Relaxed structures from a DFT study of the reaction Si-O + HBr → Si-Br + H-O of one molecule with one Si-O bond in amorphous Si2N2O

They can include metastable forms, forms that only their symmetry keeps from distorting, and reference structures, such as a clean host or a free molecule. Many lattices were held, and may come from another functional. Learned potentials proposed many of the starting structures, and made any amorphous part.

A cell of the film after the reaction (1 Br, 1 H, 44 N, 22 O and 44 Si atoms), relaxed in r2SCAN+rVV10:
112
Lattice="11.0211 -0.1372 0.0608 -0.1372 10.9211 0.0347 0.0607 0.0347 10.7902" pbc="T T T"
Si 4.634 6.181 0.047
N 10.347 7.376 0.247
Si 1.741 1.805 0.366
N 6.745 2.043 0.414
Si 2.334 7.982 0.426
Si 9.247 6.14 0.757
Si 5.733 3.418 0.904
N 9.769 4.43 0.937
O 5.825 6.898 0.9
N 2.928 0.714 0.983
N 3.095 6.498 0.951
Si 6.501 0.373 1.08
O 9.993 9.914 1.24
O 1.22 2.932 1.371
Si 10.694 8.48 1.483
N 1.401 8.737 1.584
Si 0.01 3.874 1.857
N 4.633 2.658 2.031
O 5.236 0.011 2.071
O 7.719 0.379 2.201
N 6.092 4.661 2.2
Si 6.592 6.335 2.226
N 8.294 6.715 2.151
Si 4.021 1.095 2.274
O 0.896 5.19 2.258
Si 2.404 5.805 2.416
O 0.741 0.688 2.828
N 10.563 7.849 3.042
Si 4.807 3.96 3.124
O 3.435 4.789 3.112
N 10.234 2.817 3.165
Si 1.242 8.338 3.247
O 6.088 7.126 3.596
N 2.096 6.93 3.702
Si 9.274 6.975 3.677
Si 7.637 0.109 3.775
N 3.5 0.801 3.901
Si 10.615 1.251 3.881
O 7.709 3.274 4.033
O 9.404 5.38 4.017
Si 1.818 0.422 4.074
Si 9.221 3.778 4.137
N 1.525 9.62 4.306
N 9.288 0.193 4.362
N 6.324 1.021 4.453
N 7.303 9.434 4.505
O 5.194 3.53 4.642
Si 6.048 8.285 4.764
Si 4.857 0.201 4.926
Si 6.543 2.653 4.951
N 4.675 9.364 4.967
N 0.811 1.444 5.088
N 9.196 7.852 5.285
Si 8.793 9.58 5.335
Si 1.884 6.423 5.35
O 9.721 3.483 5.638
O 2.683 5.07 5.752
N 0.23 6.269 5.919
Si 1.636 9.261 5.945
N 2.52 7.796 6.182
N 5.544 7.375 6.272
Si 4.146 8.347 6.275
Si 10.382 7.525 6.534
O 2.366 10.605 6.473
N 4.889 0.65 6.626
N 6.922 2.741 6.62
Si 10.39 4.678 6.555
Si 0.884 2.117 6.656
N 0.164 9.194 6.702
O 8.871 10.048 6.919
N 0.661 3.852 7.021
N 2.546 2.39 7.15
Si 2.36 4.124 7.055
N 8.842 5.122 7.32
Si 5.877 1.715 7.524
Si 7.51 4.033 7.64
Si 3.577 10.708 7.553
Si 10.31 10.241 7.718
N 10.903 1.033 7.755
N 4.056 9.124 7.806
N 6.108 5.029 7.91
Si 5.909 6.732 7.867
O 3.314 4.734 8.236
N 10.126 7.196 8.214
O 7.373 7.361 8.229
N 4.848 2.63 8.54
Si 8.67 6.416 8.498
O 6.822 0.904 8.611
Si 3.224 2.097 8.687
Si 4.824 4.305 8.806
N 3.216 0.412 8.987
N 8.03 3.295 9.128
Si 3.47 8.204 9.092
N 4.648 6.92 9.177
Si 10.603 1.763 9.308
N 10.444 9.603 9.323
Si 0.007 8.09 9.412
O 10.585 3.376 9.472
N 1.742 7.847 9.549
H 5.763 0.334 9.608
Si 7.692 1.769 9.745
N 9.181 1.002 9.977
O 2.508 2.755 9.976
N 8.602 5.718 10.039
Si 9.248 4.118 10.105
N 0.528 1.068 10.417
O 5.295 0.278 10.487
N 5.061 4.543 10.509
N 3.627 9.051 10.614
Si 3.573 10.725 10.566
Si 10.123 10.708 10.615
Br 7.256 9.467 10.841

A cell of the film with the gas or its products, at a minimum along the reaction's path (1 Br, 1 H, 44 N, 22 O and 44 Si atoms), relaxed in r2SCAN+rVV10:
112
Lattice="10.8818 0.0427 0.0285 0.0427 10.5321 -0.1121 0.0285 -0.1121 10.9284" pbc="T T T"
Si 2.827 0.259 0.189
N 9.21 5.31 0.247
Si 0.674 2.457 0.272
Si 7.178 0.109 0.599
Si 8.86 3.588 0.555
Si 2.212 5.096 0.624
Br 4.068 2.471 0.674
Si 5.16 6.127 0.749
N 6.831 6.493 1.28
N 4.688 7.714 1.315
N 3.803 5.229 1.366
O 6.757 9.439 1.418
O 7.232 1.414 1.515
Si 8.529 6.323 1.512
N 9.341 7.924 1.482
N 1.856 7.951 1.592
N 3.446 10.395 1.598
N 0.806 2.471 1.894
O 1.2 5.418 1.867
Si 6.254 7.987 1.916
Si 3.399 8.682 1.868
N 8.922 3.077 2.271
Si 1.394 6.777 2.728
Si 7.7 2.029 2.932
O 0.077 9.725 2.939
Si 10.532 2.903 2.989
Si 10.02 8.447 3.029
Si 3.737 5.255 3.103
O 8.755 5.786 3.071
Si 3.369 0.208 3.405
N 3.652 9.072 3.548
N 6.562 8.003 3.582
N 5.311 5.413 3.718
N 2.768 6.556 3.702
N 10.888 7.124 3.706
N 2.903 3.975 3.818
N 7.224 0.508 3.921
O 1.934 0.728 3.893
N 6.687 2.887 4.04
O 10.312 1.631 4.077
N 10.85 4.27 4.076
O 8.933 8.887 4.14
Si 0.413 0.304 4.195
Si 9.94 5.728 4.222
Si 7.406 9.376 4.207
N 4.345 1.314 4.338
Si 6.018 6.727 4.645
Si 3.379 7.827 4.623
Si 6.031 1.44 4.72
Si 6.021 4.271 4.787
Si 3.52 2.78 4.863
Si 1.478 4.239 4.868
N 6.888 5.536 5.58
N 4.763 7.376 5.555
N 2.037 2.852 5.719
O 6.841 9.293 5.712
N 0.457 10.285 5.749
N 4.843 3.47 5.85
O 1.25 5.473 5.983
N 9.506 5.863 5.979
N 2.617 8.372 6.025
O 9.172 1.208 6.428
O 8.028 3.492 6.492
N 6.327 1.31 6.593
Si 8.109 5.129 6.699
Si 1.241 9.036 6.664
Si 0.045 6.158 6.885
Si 4.08 8.137 6.885
O 0.271 7.772 7.046
Si 6.364 10.086 7.003
Si 10.61 0.822 7.084
Si 7.968 2.026 7.093
Si 5.053 2.546 7.272
N 4.721 9.706 7.314
Si 2.059 2.718 7.377
N 3.53 1.757 7.618
O 0.619 2.016 7.683
O 6.518 7.182 7.878
Si 3.426 0.115 8.138
O 2.191 4.162 8.111
N 7.584 9.659 8.128
N 1.934 9.875 8.066
O 3.935 7.278 8.27
N 10.261 -0.037 8.53
N 7.99 5.125 8.487
N 10.738 5.556 8.56
N 8.104 1.68 8.736
N 5.854 3.131 8.653
Si 7.389 8.169 8.901
Si 5.324 7.053 9.049
Si 8.682 0.107 9.079
Si 1.318 4.927 9.286
Si 6.646 4.505 9.444
Si 0.771 10.112 9.384
Si 9.25 5.806 9.492
O 3.917 0.319 9.745
Si 6.806 2.135 9.743
N 8.762 7.485 9.665
O 6.036 8.287 9.89
H 4.336 1.206 9.976
N 5.444 5.638 9.973
O 6.327 0.682 10.313
N 2.007 6.213 10.277
N 0.291 8.678 10.28
N 1.355 0.809 10.544
O 2.796 9.012 10.495
N 1.447 3.804 10.575
N 8.693 10.049 10.611
O 9.99 2.562 10.685
N 7.302 3.453 10.704
Si 1.689 7.827 10.813
Si 9.552 8.535 10.828

A cell of the film after the reaction (1 Br, 1 H, 44 N, 22 O and 44 Si atoms), relaxed in r2SCAN+rVV10:
112
Lattice="10.8818 0.0427 0.0285 0.0427 10.5321 -0.1121 0.0285 -0.1121 10.9284" pbc="T T T"
Si 2.907 0.382 0.182
N 9.199 5.301 0.24
Si 0.675 2.458 0.252
Si 8.855 3.578 0.545
Si 7.186 0.084 0.615
Br 4.027 2.458 0.609
Si 2.204 5.098 0.619
Si 5.148 6.124 0.737
N 6.821 6.484 1.274
N 4.676 7.709 1.297
N 3.802 5.212 1.357
O 6.75 9.423 1.422
O 7.213 1.41 1.495
Si 8.52 6.316 1.506
N 9.341 7.916 1.474
N 1.83 7.94 1.607
N 3.469 10.427 1.594
Si 3.373 8.709 1.792
N 0.791 2.444 1.876
O 1.199 5.405 1.869
Si 6.233 7.97 1.917
N 8.916 3.058 2.26
Si 1.392 6.762 2.736
Si 7.689 2.021 2.922
O 0.08 9.716 2.942
Si 10.529 2.887 2.981
Si 10.027 8.437 3.022
Si 3.731 5.238 3.096
O 8.749 5.773 3.063
Si 3.376 0.194 3.402
N 3.644 9.054 3.504
N 6.561 7.989 3.576
N 5.307 5.399 3.713
N 2.762 6.532 3.709
N 10.881 7.11 3.707
N 2.899 3.953 3.809
N 7.217 0.499 3.905
O 1.939 0.716 3.896
N 6.683 2.877 4.036
O 10.314 1.622 4.078
N 10.846 4.257 4.068
O 8.932 8.881 4.122
Si 0.418 0.297 4.197
Si 9.934 5.715 4.216
Si 7.407 9.365 4.19
N 4.345 1.297 4.347
Si 6.013 6.714 4.638
Si 3.378 7.825 4.595
Si 6.029 1.431 4.717
Si 6.012 4.259 4.785
Si 3.514 2.763 4.86
Si 1.475 4.227 4.862
N 4.761 7.374 5.538
N 6.881 5.524 5.578
N 2.035 2.845 5.722
O 6.862 9.283 5.702
N 4.836 3.458 5.848
N 0.454 10.283 5.756
O 1.243 5.461 5.977
N 9.501 5.854 5.973
N 2.619 8.38 6.001
O 9.161 1.2 6.45
O 8.027 3.484 6.499
N 6.327 1.303 6.59
Si 8.105 5.122 6.695
Si 1.246 9.032 6.661
Si 0.043 6.152 6.877
Si 4.079 8.139 6.862
O 0.276 7.766 7.038
Si 6.373 10.078 6.982
Si 10.609 0.822 7.088
Si 7.954 2.022 7.107
Si 5.037 2.538 7.273
N 4.732 9.704 7.283
Si 2.057 2.714 7.381
N 3.52 1.745 7.626
O 0.611 2.021 7.68
O 6.518 7.177 7.873
Si 3.442 0.101 8.142
O 2.19 4.161 8.111
N 7.587 9.655 8.122
N 1.947 9.854 8.071
O 3.933 7.289 8.255
N 10.27 -0.029 8.542
N 7.987 5.121 8.484
N 5.845 3.135 8.643
N 10.734 5.554 8.553
N 8.065 1.662 8.755
Si 7.392 8.163 8.89
Si 5.317 7.059 9.038
Si 8.687 0.102 9.075
Si 1.316 4.932 9.281
Si 6.641 4.508 9.436
Si 0.794 10.117 9.387
Si 9.248 5.801 9.486
O 3.984 0.183 9.723
Si 6.763 2.14 9.748
N 8.763 7.482 9.659
O 6.033 8.3 9.873
H 4.982 0.291 9.955
N 5.44 5.643 9.961
O 6.277 0.65 10.321
N 1.999 6.219 10.277
N 0.292 8.693 10.284
N 1.406 0.839 10.495
N 1.431 3.814 10.572
O 2.811 9.003 10.591
N 8.682 10.044 10.608
O 9.985 2.554 10.668
N 7.284 3.447 10.706
Si 1.681 7.833 10.828
Si 9.555 8.53 10.824

A cell of the film with the gas or its products, at a minimum along the reaction's path (1 Br, 1 H, 44 N, 22 O and 44 Si atoms), relaxed in r2SCAN+rVV10:
112
Lattice="11.2643 -0.0167 0.0338 -0.0167 10.9049 0.0564 0.0338 0.0564 10.6655" pbc="T T T"
N 0.926 2.785 0.246
N 2.36 8.07 0.292
Si 0.904 8.973 0.35
Si 8.743 5.96 0.446
Si 0.369 1.147 0.615
O 1.697 5.385 0.566
N 6.994 6.198 0.656
N 3.48 3.321 0.974
Si 4.87 9.831 1.018
N 6.427 10.673 0.978
Si 1.857 3.872 1.148
N 1.191 10.54 1.113
Si 6.497 4.679 1.183
O 5.074 8.194 1.187
Si 1.879 6.818 1.333
N 0.362 7.69 1.594
O 5.706 2.278 1.662
H 8.248 8.05 1.656
O 10.643 1.191 1.919
O 7.675 4.013 2.026
N 9.526 5.844 1.985
Si 6.671 1.011 2.099
O 5.132 4.872 2.145
O 8.197 1.526 2.182
N 3.939 10.61 2.174
Si 4.493 3.122 2.287
Si 2.265 10.448 2.503
Br 7.197 7.978 2.632
O 1.434 3.948 2.738
N 2.894 6.52 2.72
Si 10.595 6.974 2.822
Si 9.446 0.765 2.906
Si 8.791 4.65 3.004
O 8.884 10.147 2.959
Si 4.425 6.027 3.31
O 2.111 9.036 3.344
N 10.06 3.693 3.518
O 2.363 0.713 3.564
N 6.012 0.666 3.563
Si 4.145 0.686 3.665
N 4.145 2.528 3.78
O 9.678 7.875 3.778
Si 0.352 4.396 3.885
Si 2.961 7.805 3.934
N 4.709 7.569 4.049
N 0.191 6.126 4.115
Si 8.52 9.024 4.117
O 7.85 5.144 4.237
N 9.846 1.091 4.55
N 4.911 5.02 4.563
Si 10.132 2.709 4.921
N 6.823 9.227 4.965
Si 4.668 3.42 5.119
Si 6.228 10.829 5.097
Si 6.529 5.106 5.188
N 4.441 10.839 5.253
N 0.382 3.45 5.37
Si 5.724 8.028 5.428
N 2.336 7.333 5.453
N 9.256 9.557 5.484
Si 0.712 6.841 5.684
N 6.276 3.467 5.806
Si 9.132 0.247 5.948
N 6.695 6.654 5.974
N 7.41 0.778 6.1
N 9.018 2.933 6.141
O 3.576 3.217 6.28
Si 7.416 2.441 6.558
N 4.534 8.525 6.614
Si 3.716 10.127 6.597
O 0.854 5.603 6.747
N 0.08 8.13 6.718
Si 3.326 7.299 6.873
Si 9.831 8.905 6.879
O 2.084 10.028 6.871
Si 0.618 4.018 6.974
O 8.923 5.412 7.142
N 3.845 5.739 7.272
Si 7.737 6.534 7.355
N 10.034 10.616 7.443
Si 9.172 3.838 7.563
Si 3.279 4.07 7.628
O 4.238 0.267 7.67
N 8.633 7.987 7.798
Si 1.225 8.931 7.814
N 1.782 3.387 8.087
N 7.749 3.081 8.201
N 10.684 3.625 8.214
N 2.531 7.937 8.278
N 6.687 5.694 8.478
Si 4.945 5.689 8.604
N 4.327 4.092 8.926
O 6.518 0.222 8.977
Si 4.877 0.232 9.113
Si 10.407 10.668 9.095
Si 0.523 2.783 9.211
Si 7.271 4.265 9.302
N 0.364 9.396 9.322
Si 8.616 8.405 9.461
N 11.112 1.178 9.655
N 4.668 6.955 9.714
Si 3.492 8.234 9.681
O 4.458 1.578 9.895
N 9 10.061 9.926
N 7.024 8.597 9.999
N 4.27 9.795 10.037
O 8.693 4.717 10.095
Si 7.289 10.302 10.201
Si 4.597 3.127 10.261
O 9.409 7.292 10.351
N 6.168 3.817 10.505
Si 5.984 7.471 10.677

A cell of the film with the gas or its products, at a minimum along the reaction's path (1 Br, 1 H, 44 N, 22 O and 44 Si atoms), relaxed in r2SCAN+rVV10:
112
Lattice="11.2643 -0.0167 0.0338 -0.0167 10.9049 0.0564 0.0338 0.0564 10.6655" pbc="T T T"
N 1.041 2.789 0.136
Si 5.936 7.446 0.124
N 2.27 8.061 0.326
Si 0.841 8.995 0.345
Si 8.697 6.025 0.46
Si 0.409 1.21 0.552
O 1.659 5.386 0.592
N 6.973 6.236 0.794
N 6.313 10.788 0.821
N 3.511 3.298 1.034
Si 4.822 9.873 1.008
Si 1.877 3.864 1.142
N 1.141 10.57 1.096
Si 6.516 4.662 1.211
O 5.144 8.28 1.305
Si 1.785 6.816 1.38
N 0.257 7.716 1.665
O 5.83 2.283 1.759
O 10.752 1.56 1.867
O 7.737 3.906 1.94
N 9.494 5.833 1.976
H 10.123 9.637 2.046
Si 6.708 0.913 2.091
N 3.872 10.655 2.149
O 8.315 1.06 2.222
O 5.169 4.816 2.211
Br 7.834 8.783 2.199
Si 4.552 3.072 2.326
Si 2.208 10.446 2.515
O 1.389 3.909 2.717
N 2.855 6.485 2.722
Si 9.78 0.743 2.869
Si 10.467 6.942 2.9
O 10.256 10.098 2.883
Si 8.745 4.635 2.97
Si 4.382 5.972 3.321
O 2.107 9.004 3.312
N 6.002 0.506 3.52
O 2.326 0.655 3.629
N 10.012 3.736 3.56
Si 4.121 0.625 3.669
N 4.153 2.447 3.801
Si 0.331 4.399 3.869
Si 2.929 7.769 3.932
O 7.69 5.108 4.119
N 0.205 6.128 4.1
O 9.386 7.439 4.088
N 4.665 7.507 4.055
Si 8.293 8.657 4.311
N 9.886 1.112 4.536
N 4.817 4.963 4.599
Si 10.107 2.731 4.935
N 6.753 9.084 5.03
Si 4.632 3.355 5.141
Si 6.214 10.74 5.084
Si 6.457 5.048 5.171
N 9.225 9.555 5.341
N 4.439 10.777 5.262
N 0.363 3.465 5.362
Si 5.616 7.921 5.449
N 2.302 7.323 5.461
Si 0.677 6.838 5.673
N 6.252 3.414 5.796
Si 9.121 0.238 5.861
N 7.402 0.736 6.047
N 6.639 6.582 5.967
N 8.991 2.898 6.158
O 3.583 3.163 6.334
Si 7.39 2.397 6.559
N 4.478 8.486 6.643
Si 3.659 10.089 6.595
N 0.023 8.124 6.688
O 0.814 5.623 6.754
Si 9.777 8.902 6.796
O 2.023 9.971 6.825
Si 3.261 7.278 6.902
Si 0.585 4.039 6.959
O 8.86 5.389 7.133
N 3.813 5.737 7.314
Si 7.677 6.509 7.353
N 9.996 10.595 7.365
Si 9.131 3.824 7.571
Si 3.26 4.065 7.644
O 4.072 0.253 7.686
N 8.565 7.994 7.728
Si 1.166 8.912 7.807
N 1.75 3.398 8.043
N 7.707 3.071 8.211
N 10.655 3.645 8.203
N 2.465 7.918 8.307
N 6.632 5.705 8.507
Si 4.891 5.708 8.679
O 6.404 0.161 8.836
N 4.259 4.112 8.98
Si 10.355 10.686 9.037
Si 4.778 0.217 9.1
Si 0.521 2.797 9.159
Si 7.233 4.271 9.311
N 0.306 9.41 9.306
Si 8.552 8.41 9.406
N 11.082 1.197 9.613
Si 3.424 8.213 9.723
N 4.626 6.957 9.825
N 8.92 10.089 9.829
O 4.431 1.586 9.88
N 6.962 8.589 9.961
O 8.631 4.769 10.101
N 4.186 9.781 10.051
Si 7.198 10.31 10.091
Si 4.57 3.127 10.282
O 9.364 7.302 10.282
N 6.134 3.83 10.523

A cell of the film after the reaction (1 Br, 1 H, 44 N, 22 O and 44 Si atoms), relaxed in r2SCAN+rVV10:
112
Lattice="11.2643 -0.0167 0.0338 -0.0167 10.9049 0.0564 0.0338 0.0564 10.6655" pbc="T T T"
N 1.057 2.777 0.128
Si 5.948 7.451 0.128
N 2.266 8.058 0.323
Si 8.701 6.029 0.448
Si 0.821 8.984 0.367
Si 0.427 1.192 0.533
O 1.68 5.371 0.585
N 6.982 6.239 0.796
N 6.331 10.788 0.819
N 3.525 3.284 1.04
Si 4.843 9.871 1.014
Si 1.889 3.85 1.14
N 1.175 10.57 1.069
Si 6.525 4.664 1.208
O 5.18 8.285 1.321
Si 1.794 6.804 1.372
N 0.269 7.698 1.66
O 10.752 1.543 1.834
O 5.86 2.275 1.769
O 7.748 3.903 1.93
N 9.495 5.835 1.966
Si 6.738 0.899 2.096
O 8.349 1.01 2.244
O 5.181 4.811 2.211
Br 7.97 8.84 2.169
N 3.886 10.648 2.153
Si 4.574 3.058 2.326
Si 2.216 10.443 2.501
O 1.393 3.904 2.714
N 2.865 6.48 2.716
Si 9.831 0.724 2.875
Si 10.465 6.946 2.884
O 10.459 10.128 2.938
Si 8.75 4.636 2.96
Si 4.388 5.964 3.317
O 2.111 9.002 3.309
N 6.015 0.492 3.519
O 2.333 0.648 3.624
N 10.017 3.742 3.555
Si 4.129 0.617 3.667
N 4.167 2.436 3.8
Si 0.336 4.404 3.863
Si 2.935 7.764 3.925
H 10.465 9.798 3.861
O 7.69 5.102 4.11
N 0.208 6.133 4.091
O 9.38 7.42 4.1
N 4.671 7.501 4.052
Si 8.272 8.635 4.3
N 9.882 1.135 4.546
N 4.819 4.956 4.597
Si 10.104 2.75 4.938
N 6.761 9.074 5.037
Si 4.635 3.348 5.141
Si 6.22 10.737 5.085
Si 6.46 5.039 5.166
N 9.258 9.562 5.286
N 4.447 10.773 5.265
N 0.364 3.477 5.36
Si 5.615 7.91 5.448
N 2.309 7.317 5.455
Si 0.684 6.834 5.664
N 6.255 3.408 5.794
Si 9.122 0.25 5.853
N 6.641 6.574 5.961
N 7.407 0.731 6.05
N 8.989 2.91 6.162
O 3.589 3.159 6.335
Si 7.394 2.397 6.563
N 4.482 8.482 6.641
Si 3.66 10.084 6.595
N 0.027 8.128 6.668
O 0.816 5.629 6.756
Si 9.78 8.899 6.776
O 2.022 9.964 6.816
Si 3.263 7.276 6.902
Si 0.587 4.045 6.959
O 8.865 5.393 7.142
N 3.817 5.737 7.317
Si 7.677 6.506 7.348
N 9.995 10.586 7.343
Si 9.134 3.827 7.58
Si 3.265 4.065 7.644
O 4.061 0.243 7.692
N 8.561 8.002 7.701
Si 1.166 8.909 7.808
N 1.754 3.4 8.038
N 7.707 3.069 8.214
N 10.66 3.646 8.204
N 2.47 7.92 8.306
N 6.632 5.706 8.505
Si 4.891 5.711 8.687
O 6.4 0.162 8.83
N 4.258 4.114 8.984
Si 10.359 10.68 9.024
Si 4.776 0.212 9.103
Si 0.53 2.793 9.153
Si 7.233 4.272 9.311
N 0.296 9.398 9.3
Si 8.555 8.415 9.387
N 11.095 1.19 9.592
Si 3.424 8.214 9.729
N 4.631 6.959 9.835
N 8.915 10.094 9.798
O 4.434 1.585 9.878
N 6.967 8.589 9.949
O 8.633 4.768 10.096
N 4.198 9.775 10.06
Si 7.202 10.311 10.08
Si 4.573 3.125 10.282
O 9.365 7.297 10.254
N 6.136 3.83 10.524

A cell of the film with the gas or its products, at a minimum along the reaction's path (1 Br, 1 H, 44 N, 22 O and 44 Si atoms), relaxed in r2SCAN+rVV10:
112
Lattice="10.8818 0.0427 0.0285 0.0427 10.5321 -0.1121 0.0285 -0.1121 10.9284" pbc="T T T"
Si 9.494 8.631 -0.04
Si 2.838 0.171 0.111
Si 0.757 2.495 0.28
N 9.223 5.293 0.284
Si 7.038 0.086 0.584
H 9.687 1.162 0.599
Si 8.86 3.595 0.581
Si 2.261 5.065 0.645
Si 5.167 6.088 0.752
N 6.828 6.475 1.294
N 4.654 7.665 1.326
N 3.869 5.074 1.37
O 7.178 1.41 1.5
O 6.657 9.448 1.463
N 3.503 10.524 1.548
Si 8.526 6.298 1.561
N 9.351 7.883 1.558
N 1.821 7.988 1.619
Br 10.073 0.256 1.661
Si 3.395 8.737 1.799
N 0.885 2.633 1.898
O 1.253 5.425 1.873
Si 6.222 7.959 1.929
N 8.956 3.036 2.281
Si 1.404 6.78 2.751
Si 7.697 2.008 2.919
Si 10.584 2.9 3.025
Si 3.752 5.251 3.124
O 8.725 5.727 3.117
Si 10.032 8.372 3.166
Si 3.403 0.25 3.38
O 0.282 9.482 3.387
N 3.672 9.112 3.486
N 6.569 7.983 3.581
N 5.32 5.419 3.745
N 2.805 6.588 3.689
N 10.88 7.013 3.741
N 7.243 0.524 3.921
O 1.974 0.761 3.894
N 2.905 3.994 3.862
N 6.711 2.901 4.038
O 10.423 1.624 4.128
N 10.851 4.235 4.129
O 8.906 8.879 4.203
Si 7.377 9.382 4.191
N 4.372 1.345 4.326
Si 9.921 5.665 4.262
Si 0.51 0.306 4.37
Si 3.397 7.886 4.603
Si 6.053 1.461 4.734
Si 6.012 6.737 4.671
Si 6.04 4.277 4.806
Si 3.528 2.788 4.895
Si 1.482 4.24 4.907
N 6.885 5.556 5.613
N 4.762 7.428 5.559
O 6.7 9.349 5.647
N 2.035 2.848 5.748
N 4.858 3.478 5.865
N 0.528 10.383 5.911
O 1.258 5.485 6.002
N 9.511 5.846 6.019
N 2.627 8.441 6.009
O 9.22 1.294 6.494
O 7.973 3.507 6.522
N 6.33 1.326 6.602
Si 8.1 5.142 6.737
Si 1.278 9.069 6.743
Si 0.059 6.169 6.909
Si 4.074 8.185 6.898
Si 6.323 10.096 6.993
Si 7.951 2.041 7.123
O 0.297 7.787 7.065
Si 10.636 0.912 7.201
Si 5.049 2.558 7.295
Si 2.102 2.746 7.408
N 4.708 9.733 7.405
N 3.54 1.769 7.608
O 0.656 2.091 7.803
O 6.558 7.179 7.926
N 7.593 9.62 8.019
O 2.259 4.218 8.096
N 1.956 9.869 8.161
Si 3.458 0.176 8.302
O 3.948 7.276 8.257
N 8.015 5.103 8.52
N 10.235 0.024 8.613
N 10.774 5.555 8.593
N 5.825 3.154 8.689
N 8.039 1.655 8.765
Si 8.609 0.068 9.033
Si 5.335 7.065 9.049
Si 7.407 8.205 8.96
Si 1.379 4.938 9.283
Si 0.751 10.113 9.419
Si 6.656 4.511 9.46
Si 9.27 5.795 9.521
N 8.768 7.449 9.709
O 3.845 0.507 9.842
Si 6.743 2.132 9.765
O 6.018 8.313 9.903
N 5.451 5.646 9.977
N 2.036 6.199 10.315
N 0.275 8.652 10.272
O 6.188 0.73 10.353
N 1.577 3.77 10.544
N 8.431 9.876 10.477
N 1.351 0.793 10.602
O 2.846 8.929 10.569
O 10.031 2.575 10.706
N 7.292 3.442 10.73
Si 1.656 7.796 10.842

A cell of the film after the reaction (1 Br, 1 H, 44 N, 22 O and 44 Si atoms), relaxed in r2SCAN+rVV10:
112
Lattice="10.8818 0.0427 0.0285 0.0427 10.5321 -0.1121 0.0285 -0.1121 10.9284" pbc="T T T"
Si 2.876 0.147 0.102
Si 0.734 2.434 0.286
N 9.252 5.265 0.284
Si 8.918 3.583 0.58
Si 7.302 0.083 0.67
Si 2.301 5.043 0.653
Si 5.208 6.099 0.753
H 6.495 2.374 1.133
N 6.875 6.483 1.285
N 4.706 7.67 1.34
N 3.918 5.073 1.375
N 9.415 7.859 1.499
O 6.695 9.486 1.48
N 3.526 10.512 1.546
Si 8.569 6.291 1.551
N 1.893 7.96 1.604
Br 9.352 0.389 1.657
O 6.714 1.607 1.718
Si 3.444 8.733 1.814
N 0.833 2.517 1.908
O 1.299 5.405 1.889
Si 6.28 7.976 1.918
N 8.911 3.109 2.297
Si 1.453 6.777 2.748
Si 7.719 2.061 3.022
Si 10.568 2.908 3.03
Si 3.797 5.249 3.13
O 8.768 5.775 3.124
Si 10.086 8.429 3.07
O 0.294 9.598 3.144
Si 3.428 0.256 3.376
N 3.7 9.119 3.498
N 6.632 7.978 3.57
N 2.851 6.585 3.691
N 0.047 7.035 3.696
N 5.364 5.41 3.76
N 7.265 0.544 3.933
O 2.007 0.779 3.897
N 2.937 3.991 3.854
O 10.411 1.623 4.115
N 10.873 4.26 4.111
O 8.971 8.921 4.139
N 6.757 2.916 4.158
Si 7.431 9.393 4.168
Si 0.522 0.303 4.285
N 4.399 1.356 4.323
Si 9.967 5.718 4.263
Si 3.444 7.88 4.606
Si 6.069 6.741 4.668
Si 6.067 1.455 4.762
Si 3.549 2.79 4.898
Si 1.507 4.237 4.895
Si 6.049 4.29 4.866
N 6.915 5.56 5.645
N 4.816 7.428 5.551
O 6.711 9.358 5.6
N 2.051 2.842 5.735
N 0.548 10.318 5.831
N 4.853 3.492 5.902
O 1.293 5.474 5.998
N 9.549 5.859 6.027
N 2.669 8.401 6.018
O 9.24 1.223 6.443
O 8.068 3.493 6.508
N 6.35 1.32 6.605
Si 8.143 5.131 6.745
Si 1.316 9.043 6.725
Si 0.1 6.147 6.925
Si 4.12 8.155 6.903
Si 6.343 10.075 6.963
Si 10.669 0.851 7.136
Si 8.003 2.019 7.077
O 0.352 7.76 7.098
Si 5.064 2.538 7.304
Si 2.115 2.709 7.392
N 4.737 9.714 7.397
N 3.559 1.742 7.602
O 0.67 2.037 7.752
O 6.661 7.199 7.969
N 7.609 9.616 7.959
O 2.28 4.161 8.112
N 1.988 9.865 8.141
Si 3.495 0.154 8.303
O 4.025 7.239 8.254
N 8.038 5.021 8.529
N 10.283 -0.032 8.56
N 10.811 5.485 8.588
N 8.132 1.638 8.721
N 5.86 3.106 8.702
Si 8.657 0.02 8.953
Si 5.425 7.058 9.043
Si 7.484 8.277 9.056
Si 1.407 4.879 9.303
Si 0.782 10.093 9.405
Si 6.67 4.479 9.472
Si 9.305 5.711 9.505
Si 6.85 2.098 9.707
N 8.839 7.345 9.653
O 3.912 0.495 9.846
O 6.043 8.301 9.937
N 5.493 5.63 9.982
N 2.066 6.163 10.312
N 0.332 8.642 10.286
N 8.402 9.632 10.298
O 6.413 0.739 10.456
O 2.893 8.913 10.536
N 1.366 0.747 10.616
N 1.608 3.725 10.585
O 10.059 2.594 10.68
N 7.312 3.383 10.759
Si 1.721 7.773 10.832
Si 9.59 8.395 10.8
